Relaxed surfaces of Ti6Co7Al16 (Fm-3m)

Miller indices refer to the conventional cell with roughly a = 11.8 Å. A slab's termination, or an adsorbate's site, needn't be the most stable one. Unless it was free, the lattice is the bulk crystal's, which may come from another functional.

A (111) slab (32 Al, 14 Co and 12 Ti atoms, net moment 14.2 μB), relaxed in r2SCAN with the first 22 atoms held:
58
Lattice="8.2635 0 0 -4.1318 7.1564 0 0 0 26.9072" pbc="T T F"
Al 4.132 0.121 11.209
Al 2.171 3.518 11.209
Al 6.092 3.518 11.209
Al 0 0 11.914
Co 0 2.385 12.01
Co 4.132 2.385 12.01
Co -2.066 5.964 12.01
Co 2.066 5.964 12.01
Al 0 4.771 12.105
Al 2.171 1.253 12.81
Al 6.092 1.253 12.81
Al 4.132 4.65 12.81
Ti -1.575 3.862 14.097
Ti 1.575 3.862 14.097
Ti 0 6.59 14.097
Al 0 1.68 14.29
Al -2.677 6.316 14.29
Al 2.677 6.316 14.29
Al 4.132 2.385 14.411
Co 2.066 1.193 15.383
Co 6.198 1.193 15.383
Co 4.132 4.771 15.383
Al 2.754 1.59 7.397
Al 5.509 1.59 7.397
Al 4.132 3.976 7.397
Ti 0 1.711 7.589
Ti -2.65 6.301 7.589
Ti 2.65 6.301 7.589
Al 0 4.771 7.698
Co -2.054 3.585 8.578
Co 2.054 3.585 8.578
Co 0 7.143 8.578
Al 4.132 2.385 9.573
Al 0 3.116 9.767
Al -1.433 5.598 9.767
Al 1.433 5.598 9.767
Ti 1.613 0.931 9.868
Ti 6.651 0.931 9.868
Ti 4.132 5.294 9.868
Al 0 0 16.356
Al 4.132 0.74 16.482
Al 2.707 3.208 16.482
Al 5.557 3.208 16.482
Ti 0 2.914 16.786
Ti -1.608 5.699 16.786
Ti 1.608 5.699 16.786
Al 1.982 1.144 18.017
Al 6.282 1.144 18.017
Al 4.132 4.868 18.017
Co 0 0 18.684
Co -1.997 3.618 18.671
Co 1.997 3.618 18.671
Co 0 7.077 18.671
Al 4.132 2.385 19.015
Al 0 4.771 19.102
Al 0 2.199 19.514
Al -2.227 6.057 19.514
Al 2.227 6.057 19.514

A (110) slab (48 Al, 21 Co and 18 Ti atoms, net moment 15.3 μB), relaxed in r2SCAN with the first 29 atoms held:
87
Lattice="8.2635 0 0 0 11.6864 0 0 0 25.6402" pbc="T T F"
Al 4.132 3.951 11.482
Al 4.132 7.736 11.482
Ti 1.575 0 11.602
Ti 6.688 0 11.602
Al 0 4.457 11.987
Al 0 7.23 11.987
Co 2.066 2.922 12.093
Co 6.198 2.922 12.093
Co 2.066 8.765 12.093
Co 6.198 8.765 12.093
Al 4.132 1.386 12.198
Al 4.132 10.3 12.198
Ti 2.557 5.843 12.583
Ti 5.707 5.843 12.583
Al 0 1.893 12.703
Al 0 9.794 12.703
Co 0 0 14.158
Co 4.132 0 14.158
Al 2.171 1.386 14.158
Al 6.092 1.386 14.158
Ti 4.132 3.616 14.158
Al 1.455 3.951 14.158
Al 6.808 3.951 14.158
Co 0 5.843 14.158
Al 1.455 7.736 14.158
Al 6.808 7.736 14.158
Ti 4.132 8.071 14.158
Al 2.171 10.3 14.158
Al 6.092 10.3 14.158
Al 0 1.782 7.229
Al 0 9.904 7.229
Al 4.132 1.34 7.829
Ti 2.421 5.843 7.777
Ti 5.842 5.843 7.777
Al 4.132 10.346 7.829
Al 0 4.389 7.932
Al 0 7.298 7.932
Co 1.96 2.882 8.053
Co 6.303 2.882 8.053
Co 1.96 8.804 8.053
Co 6.303 8.804 8.053
Al 4.132 3.876 8.371
Al 4.132 7.81 8.371
Ti 1.567 0 8.554
Ti 6.696 0 8.554
Co 4.132 5.843 9.876
Al 2.709 1.9 10.043
Al 5.554 1.9 10.043
Ti 0 2.31 9.971
Co 0 5.843 9.969
Ti 0 9.377 9.971
Al 2.709 9.787 10.043
Al 5.554 9.787 10.043
Co 4.132 0 10.097
Al 1.957 4.436 10.064
Al 6.307 4.436 10.064
Al 1.957 7.25 10.064
Al 6.307 7.25 10.064
Al 0 1.871 15.574
Al 0 9.815 15.574
Ti 2.58 5.843 15.749
Ti 5.684 5.843 15.749
Al 4.132 1.404 16.114
Al 4.132 10.283 16.114
Co 2.038 2.871 16.263
Co 6.226 2.871 16.263
Al 0 4.487 16.314
Al 0 7.199 16.314
Co 2.038 8.815 16.263
Co 6.226 8.815 16.263
Ti 1.656 0 16.653
Ti 6.608 0 16.653
Al 4.132 3.884 16.87
Al 4.132 7.803 16.87
Co 4.132 0 18.109
Ti 0 2.389 18.131
Co 4.132 5.843 18.128
Ti 0 9.298 18.131
Al 1.957 4.446 18.292
Al 6.307 4.446 18.292
Co 0 5.843 18.29
Al 1.957 7.24 18.292
Al 6.307 7.24 18.292
Al 2.732 1.868 18.453
Al 5.531 1.868 18.453
Al 2.732 9.818 18.453
Al 5.531 9.818 18.453

A (100) slab (32 Al, 14 Co and 12 Ti atoms, net moment 4.2 μB), relaxed in r2SCAN with the first 21 atoms held:
58
Lattice="8.2635 0 0 0 8.2635 0 0 0 25.8801" pbc="T T F"
Co 0 0 11.301
Co 4.132 0 11.301
Ti 2.557 2.557 11.301
Ti 5.707 2.557 11.301
Co 0 4.132 11.301
Ti 2.557 5.707 11.301
Ti 5.707 5.707 11.301
Al 1.961 0 12.687
Al 6.303 0 12.687
Al 0 1.961 12.687
Al 0 6.303 12.687
Al 4.132 1.455 13.193
Al 1.455 4.132 13.193
Al 6.808 4.132 13.193
Al 4.132 6.808 13.193
Ti 4.132 4.132 13.528
Co 2.066 2.066 14.222
Co 6.198 2.066 14.222
Co 2.066 6.198 14.222
Co 6.198 6.198 14.222
Ti 0 0 14.916
Al 2.729 0 7.341
Al 5.534 0 7.341
Al 0 2.729 7.341
Al 0 5.534 7.341
Ti 0 0 8.157
Co 1.935 1.935 8.499
Co 6.329 1.935 8.499
Co 1.935 6.329 8.499
Co 6.329 6.329 8.499
Al 4.132 1.457 9.291
Al 1.457 4.132 9.291
Al 6.807 4.132 9.291
Al 4.132 6.807 9.291
Ti 4.132 4.132 9.48
Al 2.021 0 10.021
Al 6.242 0 10.021
Al 0 2.021 10.021
Al 0 6.242 10.021
Al 2.686 0 15.245
Al 5.578 0 15.245
Al 0 2.686 15.245
Al 0 5.578 15.245
Al 4.132 2.193 15.72
Al 2.193 4.132 15.72
Al 6.07 4.132 15.72
Al 4.132 6.07 15.72
Ti 1.615 1.615 17.017
Ti 6.649 1.615 17.017
Ti 1.615 6.649 17.017
Ti 6.649 6.649 17.017
Co 4.132 0 17.173
Co 0 4.132 17.173
Co 4.132 4.132 17.29
Al 4.132 1.991 18.363
Al 1.991 4.132 18.363
Al 6.272 4.132 18.363
Al 4.132 6.272 18.363

A (331) slab (64 Al, 28 Co and 24 Ti atoms, net moment 23.8 μB), relaxed in r2SCAN with the first 46 atoms held:
116
Lattice="8.2635 0 0 4.1318 18.0099 0 0 0 25.3484" pbc="T T F"
Al 4.132 14.122 10.715
Al 4.132 16.782 10.824
Al 1.455 4.793 10.899
Al 6.808 4.793 10.899
Ti 4.132 4.467 10.976
Al 8.264 10.814 10.975
Al 4.132 11.423 11.351
Al 2.171 2.297 11.488
Al 6.092 2.297 11.488
Ti 6.688 12.909 11.613
Ti 9.839 12.909 11.613
Co 4.132 0.948 11.806
Co 8.264 0.948 11.806
Co 6.198 9.953 11.806
Co 10.329 9.953 11.806
Ti 2.557 6.997 11.998
Ti 5.707 6.997 11.998
Al 6.303 17.608 12.124
Al 10.224 17.608 12.124
Al 8.264 8.483 12.26
Al 4.132 9.092 12.636
Ti 8.264 15.439 12.635
Al 5.587 15.113 12.712
Al 10.94 15.113 12.712
Al 8.264 3.124 12.788
Al 8.264 5.784 12.896
Co 2.066 4.266 13.146
Co 6.198 4.266 13.146
Co 4.132 13.27 13.146
Al 4.132 2.747 13.396
Al 4.132 5.407 13.505
Al 2.677 11.428 13.581
Al 5.587 11.428 13.581
Ti 8.264 11.102 13.657
Al 4.132 17.449 13.656
Al 4.132 0.048 14.032
Al 6.303 8.933 14.169
Al 10.224 8.933 14.169
Ti 1.575 1.534 14.294
Ti 6.688 1.534 14.294
Co 4.132 7.583 14.487
Co 8.264 7.583 14.487
Co 6.198 16.588 14.487
Co 10.329 16.588 14.487
Ti 6.688 13.632 14.679
Ti 9.839 13.632 14.679
Al 4.132 7.668 7.284
Al 2.748 1.918 7.407
Al 5.515 1.918 7.407
Al 4.132 10.404 7.62
Co 2.169 8.791 7.927
Co 6.094 8.791 7.927
Co 4.132 0.075 8.033
Al 8.264 7.452 7.974
Al 6.858 16.14 8.041
Al 9.669 16.14 8.041
Al 4.132 4.253 8.093
Al 8.264 10.114 8.059
Ti 4.132 15.594 8.457
Al 8.264 4.79 8.634
Al 6.109 13.634 8.751
Al 10.418 13.634 8.751
Ti 2.501 6.292 8.979
Ti 5.762 6.292 8.979
Co 2.119 3.416 9.106
Co 6.144 3.416 9.106
Co 4.132 12.338 9.105
Co 8.264 12.326 9.207
Al 6.107 10.988 9.38
Al 10.42 10.988 9.38
Ti 1.825 0.32 9.467
Ti 6.439 0.32 9.467
Al 4.132 1.959 9.648
Al 8.264 2.372 9.671
Ti 4.132 8.887 9.906
Al 8.264 14.509 10.031
Al 6.86 8.509 10.071
Al 9.667 8.509 10.071
Al 8.264 17.094 10.256
Co 6.183 15.665 10.413
Co 10.344 15.665 10.413
Co 8.264 6.642 10.514
Al 1.971 6.242 14.794
Al 6.292 6.242 14.794
Al 4.132 15.119 14.959
Al 2.718 3.763 15.345
Al 5.546 3.763 15.345
Ti 8.264 4.212 15.314
Al 4.132 9.787 15.287
Al 8.264 15.788 15.328
Al 4.132 12.486 15.513
Co 4.132 1.869 15.848
Co 6.117 10.783 16.03
Co 10.41 10.783 16.03
Al 8.264 9.387 16.156
Al 8.264 11.912 16.244
Ti 4.132 17.656 16.28
Al 2.7 0.041 16.367
Al 5.563 0.041 16.367
Al 4.132 6.065 16.489
Ti 2.533 8.204 16.741
Ti 5.731 8.204 16.741
Al 8.264 6.713 16.834
Al 6.078 15.535 16.813
Al 10.449 15.535 16.813
Co 8.264 14.118 16.937
Ti 1.423 2.325 17.085
Ti 6.841 2.325 17.085
Co 1.983 5.154 17.099
Co 6.281 5.154 17.099
Co 4.132 14.161 17.222
Al 6.139 12.849 17.413
Al 10.388 12.849 17.413
Al 4.132 3.667 17.575
Ti 4.132 10.849 17.622
Al 8.264 4.421 18.153

A (311) slab (48 Al, 21 Co and 18 Ti atoms, net moment 10.5 μB), relaxed in r2SCAN with the first 36 atoms held:
87
Lattice="8.2635 0 0 -4.1318 13.7035 0 0 0 25.3717" pbc="T T F"
Al 0 6.597 10.875
Ti -1.575 11.033 10.874
Ti 1.575 11.033 10.874
Al 4.132 1.982 10.975
Al -2.171 8.129 11.037
Al 2.171 8.129 11.037
Al 0 1.309 11.217
Co 2.066 5.606 11.545
Co 6.198 5.606 11.545
Co 4.132 12.458 11.545
Al 4.132 9.903 11.874
Al 1.961 3.083 12.053
Al 6.303 3.083 12.053
Al 0 9.23 12.116
Ti 2.557 0.179 12.217
Ti 5.707 0.179 12.217
Al 4.132 4.615 12.215
Al 0 4.856 12.889
Ti 4.132 7.179 13.054
Co 0 2.492 13.307
Co 4.132 2.492 13.307
Co -2.066 9.343 13.307
Co 2.066 9.343 13.307
Al -2.677 11.651 13.257
Al 2.677 11.651 13.257
Al -1.455 7.036 13.357
Al 1.455 7.036 13.357
Ti 0 11.508 13.56
Al 0 0.127 13.725
Al 4.132 0.368 14.399
Ti 2.557 4.804 14.397
Ti 5.707 4.804 14.397
Al 4.132 9.457 14.498
Al 1.961 1.9 14.561
Al 6.303 1.9 14.561
Al 0 8.784 14.74
Al 4.132 12.844 7.313
Ti 1.64 3.716 7.547
Ti 6.624 3.716 7.547
Al 2.314 0.551 7.629
Al 5.949 0.551 7.629
Al 4.132 7.31 7.733
Co 4.132 4.963 8.006
Co -2.073 11.807 8.169
Co 2.073 11.807 8.169
Al 4.132 2.432 8.286
Al 0 1.717 8.461
Al -2.118 9.258 8.551
Al 2.118 9.258 8.551
Al 0 10.759 8.604
Ti -1.65 6.408 8.826
Ti 1.65 6.408 8.826
Al 4.132 11.039 9.351
Co 0 8.59 9.656
Co 4.132 8.676 9.742
Ti 0 13.294 9.668
Co 2.054 1.886 9.761
Co 6.209 1.886 9.761
Al 2.716 4.167 9.803
Al 5.547 4.167 9.803
Ti 0 4.026 9.924
Al -2.704 13.28 9.873
Al 2.704 13.28 9.873
Al 4.132 6.36 10.276
Co 0 6.27 15.087
Co -2.124 13.109 15.15
Co 2.124 13.109 15.15
Al 0 3.828 15.317
Al -1.952 10.592 15.619
Al 1.952 10.592 15.619
Ti 2.449 7.773 15.731
Ti 5.814 7.773 15.731
Al 4.132 2.981 15.768
Al 4.132 12.129 15.905
Ti 0 1.262 16.269
Al 0 12.348 16.37
Ti 4.132 5.651 16.49
Co 1.901 3.091 16.693
Co 6.362 3.091 16.693
Co 4.132 9.502 16.796
Co 0 9.92 16.823
Al -1.457 5.462 16.931
Al 1.457 5.462 16.931
Al 2.713 0.858 16.952
Al 5.55 0.858 16.952
Al 0 7.631 17.207
Al 0 3.425 18.004

A (210) slab (64 Al, 28 Co and 24 Ti atoms, net moment 15.1 μB), relaxed in r2SCAN with the first 44 atoms held:
116
Lattice="11.6864 0 0 -5.8432 13.0658 0 0 0 25.0204" pbc="T T F"
Ti 5.843 11.073 10.827
Al 1.893 2.539 10.977
Al 9.794 2.539 10.977
Al 4.457 8.46 11.07
Al 7.23 8.46 11.07
Al 4.457 1.86 11.203
Al 7.23 1.86 11.203
Ti 0 6.843 11.202
Al -1.893 8.686 11.749
Al 1.893 8.686 11.749
Ti 2.227 0 11.823
Co 5.843 0 11.823
Ti 9.459 0 11.823
Co -2.922 6.533 11.823
Co 2.922 6.533 11.823
Al 3.951 4.38 11.897
Al 7.736 4.38 11.897
Ti 5.843 6.222 12.444
Al -1.386 11.206 12.443
Al 1.386 11.206 12.443
Al -1.386 4.606 12.576
Al 1.386 4.606 12.576
Al -3.951 10.526 12.67
Al 3.951 10.526 12.67
Ti 0 1.992 12.819
Co 2.922 2.613 13.13
Co 8.765 2.613 13.13
Co 0 9.146 13.13
Co 5.843 9.146 13.13
Ti 5.843 3.234 13.44
Al 3.951 7.766 13.59
Al 7.736 7.766 13.59
Al 4.457 0.62 13.683
Al 7.23 0.62 13.683
Al -1.386 7.086 13.816
Al 1.386 7.086 13.816
Ti 5.843 12.07 13.816
Al 1.893 0.846 14.363
Al 9.794 0.846 14.363
Co 0 5.226 14.436
Ti 3.616 5.226 14.436
Ti 8.071 5.226 14.436
Co -2.922 11.759 14.436
Co 2.922 11.759 14.436
Al 4.335 7.168 7.388
Al 7.351 7.168 7.388
Al 3.891 0.037 7.492
Al 7.796 0.037 7.492
Ti 5.843 4.941 7.793
Co 2.74 5.487 8
Co 8.946 5.487 8
Co 5.843 11.64 8.1
Co 0 11.965 8.075
Al -1.824 10.396 8.195
Al 1.824 10.396 8.195
Ti 0 5.708 8.345
Al -1.338 3.21 8.444
Al 1.338 3.21 8.444
Al 4.397 9.665 8.636
Al 7.29 9.665 8.636
Al 3.916 3.418 8.825
Al 7.771 3.418 8.825
Ti 5.843 1.389 8.884
Co 2.935 1.291 9.232
Co 8.751 1.291 9.232
Co 5.843 7.828 9.168
Al -3.893 12.226 9.209
Al 3.893 12.226 9.209
Ti -2.338 7.772 9.25
Ti 2.338 7.772 9.25
Al 4.446 5.981 9.89
Al 7.24 5.981 9.89
Ti 0 0.95 9.975
Al -1.421 12.387 10.031
Al 1.421 12.387 10.031
Al -1.899 5.249 10.123
Al 1.899 5.249 10.123
Ti 0 9.88 10.21
Co 5.843 3.891 10.326
Co -2.875 10.426 10.47
Co 2.875 10.426 10.47
Co 0 3.95 10.582
Al -1.924 9.614 14.374
Al 1.924 9.614 14.374
Al -1.401 3.347 14.906
Al 1.401 3.347 14.906
Ti 0 11.479 15.036
Al 4.503 9.88 15.13
Al 7.183 9.88 15.13
Al 3.914 2.661 15.401
Al 7.773 2.661 15.401
Ti 5.843 7.354 15.445
Co 5.843 1.304 15.59
Co 0 1.398 15.808
Ti 0 8.554 15.811
Ti 5.843 4.478 15.945
Co -2.825 8.031 15.869
Co 2.825 8.031 15.869
Al 3.938 0.061 16.336
Al 7.748 0.061 16.336
Al -1.387 6.121 16.384
Al 1.387 6.121 16.384
Al -4.483 12.363 16.43
Al 4.483 12.363 16.43
Ti -2.341 10.459 16.731
Ti 2.341 10.459 16.731
Co 2.657 4.14 16.872
Co 9.029 4.14 16.872
Al 3.94 6.167 16.984
Al 7.746 6.167 16.984
Co 5.843 10.482 17.032
Ti 0 3.834 17.137
Al 1.921 1.861 17.173
Al 9.765 1.861 17.173
Al 4.416 8.728 17.54
Al 7.271 8.728 17.54

A (211) slab (80 Al, 35 Co and 30 Ti atoms, net moment 24 μB), relaxed in r2SCAN with the first 50 atoms held:
145
Lattice="8.2635 0 0 0 20.2414 0 0 0 26.7488" pbc="T T F"
Ti 2.557 12.208 11.333
Ti 5.707 12.208 11.333
Al 2.677 19.149 11.402
Al 5.587 19.149 11.402
Al 0 5.654 11.537
Ti 0 18.955 11.676
Al 0 10.921 12.121
Al 4.132 0.972 12.242
Co 0 3.374 12.242
Co 4.132 3.374 12.242
Al 4.132 5.775 12.242
Al 4.132 10.216 12.242
Co 0 13.494 12.242
Al 4.132 16.773 12.242
Al 0 16.067 12.364
Ti 0 8.033 12.809
Al 0 1.093 12.948
Al 2.677 7.84 13.082
Al 5.587 7.84 13.082
Ti 2.557 14.78 13.152
Ti 5.707 14.78 13.152
Co 2.066 0 13.435
Co 6.198 0 13.435
Al 2.171 2.573 13.374
Al 6.092 2.573 13.374
Co 2.066 10.121 13.435
Co 6.198 10.121 13.435
Al 1.961 17.668 13.496
Al 6.303 17.668 13.496
Ti 1.575 5.461 13.718
Ti 6.688 5.461 13.718
Al 1.455 12.402 13.788
Al 6.808 12.402 13.788
Al 4.132 19.149 13.923
Ti 4.132 12.208 14.061
Al 4.132 4.174 14.506
Al 0 3.469 14.628
Co 4.132 6.747 14.628
Al 0 10.025 14.628
Al 0 14.466 14.628
Co 0 16.868 14.628
Co 4.132 16.868 14.628
Al 0 19.269 14.628
Al 4.132 9.32 14.749
Ti 4.132 1.286 15.195
Al 4.132 14.587 15.333
Al 1.455 1.093 15.468
Al 6.808 1.093 15.468
Ti 1.575 8.033 15.537
Ti 6.688 8.033 15.537
Al 4.132 3.36 7.54
Al 0 3.931 7.454
Co 0 6.878 7.488
Al 0 9.253 7.616
Co 0 17.306 7.65
Al 0 14.644 8.135
Al 2.742 1.033 8.163
Al 5.522 1.033 8.163
Ti 0 1.088 8.402
Ti 2.403 8.208 8.599
Ti 5.861 8.208 8.599
Al 2.204 16.102 8.554
Al 6.059 16.102 8.554
Co 2.076 3.275 8.708
Co 6.188 3.275 8.708
Al 1.543 5.608 8.805
Al 6.72 5.608 8.805
Al 1.975 10.937 8.757
Al 6.289 10.937 8.757
Co 2.145 13.54 8.813
Co 6.119 13.54 8.813
Al 4.132 12.301 8.978
Ti 1.584 18.912 9.037
Ti 6.68 18.912 9.037
Ti 4.132 5.272 9.538
Co 4.132 10.011 9.708
Al 4.132 17.683 9.667
Al 0 12.52 9.825
Co 4.132 20.161 9.781
Al 0 3.267 9.911
Al 0 7.661 9.886
Co 0 10.092 9.861
Al 0 16.907 9.919
Al 4.132 2.462 10.007
Ti 4.132 14.774 10.254
Al 4.132 7.823 10.582
Ti 1.611 1.271 10.73
Ti 6.653 1.271 10.73
Al 1.422 14.621 10.706
Al 6.841 14.621 10.706
Co 2.078 6.733 10.952
Co 6.186 6.733 10.952
Al 2.15 4.165 11.12
Al 6.114 4.165 11.12
Al 1.941 9.347 11.051
Al 6.323 9.347 11.051
Co 2.077 16.864 11.07
Co 6.187 16.864 11.07
Al 1.975 16.037 15.738
Al 6.289 16.037 15.738
Co 2.078 3.367 15.844
Co 6.185 3.367 15.844
Al 2.218 10.882 15.8
Al 6.046 10.882 15.8
Co 2.059 13.475 15.937
Co 6.205 13.475 15.937
Al 0 12.399 16.111
Ti 2.463 18.87 16.115
Ti 5.801 18.87 16.115
Al 2.699 5.663 16.155
Al 5.565 5.663 16.155
Ti 0 5.605 16.285
Al 0 17.75 16.845
Co 0 0.03 17.018
Al 4.132 7.789 16.984
Al 4.132 12.578 17.029
Al 0 2.639 17.104
Al 4.132 3.298 17.115
Co 4.132 10.224 17.072
Al 4.132 16.856 17.119
Co 0 10.349 17.236
Ti 0 14.848 17.413
Ti 2.424 1.374 17.894
Ti 5.84 1.374 17.894
Al 0 8.022 17.872
Al 2.696 14.684 18.048
Al 5.568 14.684 18.048
Co 1.956 16.978 18.03
Co 6.307 16.978 18.03
Co 2.015 6.796 18.077
Co 6.249 6.796 18.077
Al 2.215 9.286 18.138
Al 6.048 9.286 18.138
Ti 1.564 12.094 18.124
Ti 6.699 12.094 18.124
Al 1.917 4.289 18.249
Al 6.347 4.289 18.249
Ti 4.132 19.34 18.244
Al 1.434 19.19 18.744
Al 6.829 19.19 18.744
Al 4.132 5.921 18.796
Al 0 5.852 19.191
Al 0 1.06 19.348
Co 0 3.395 19.348
Al 0 16.923 19.333
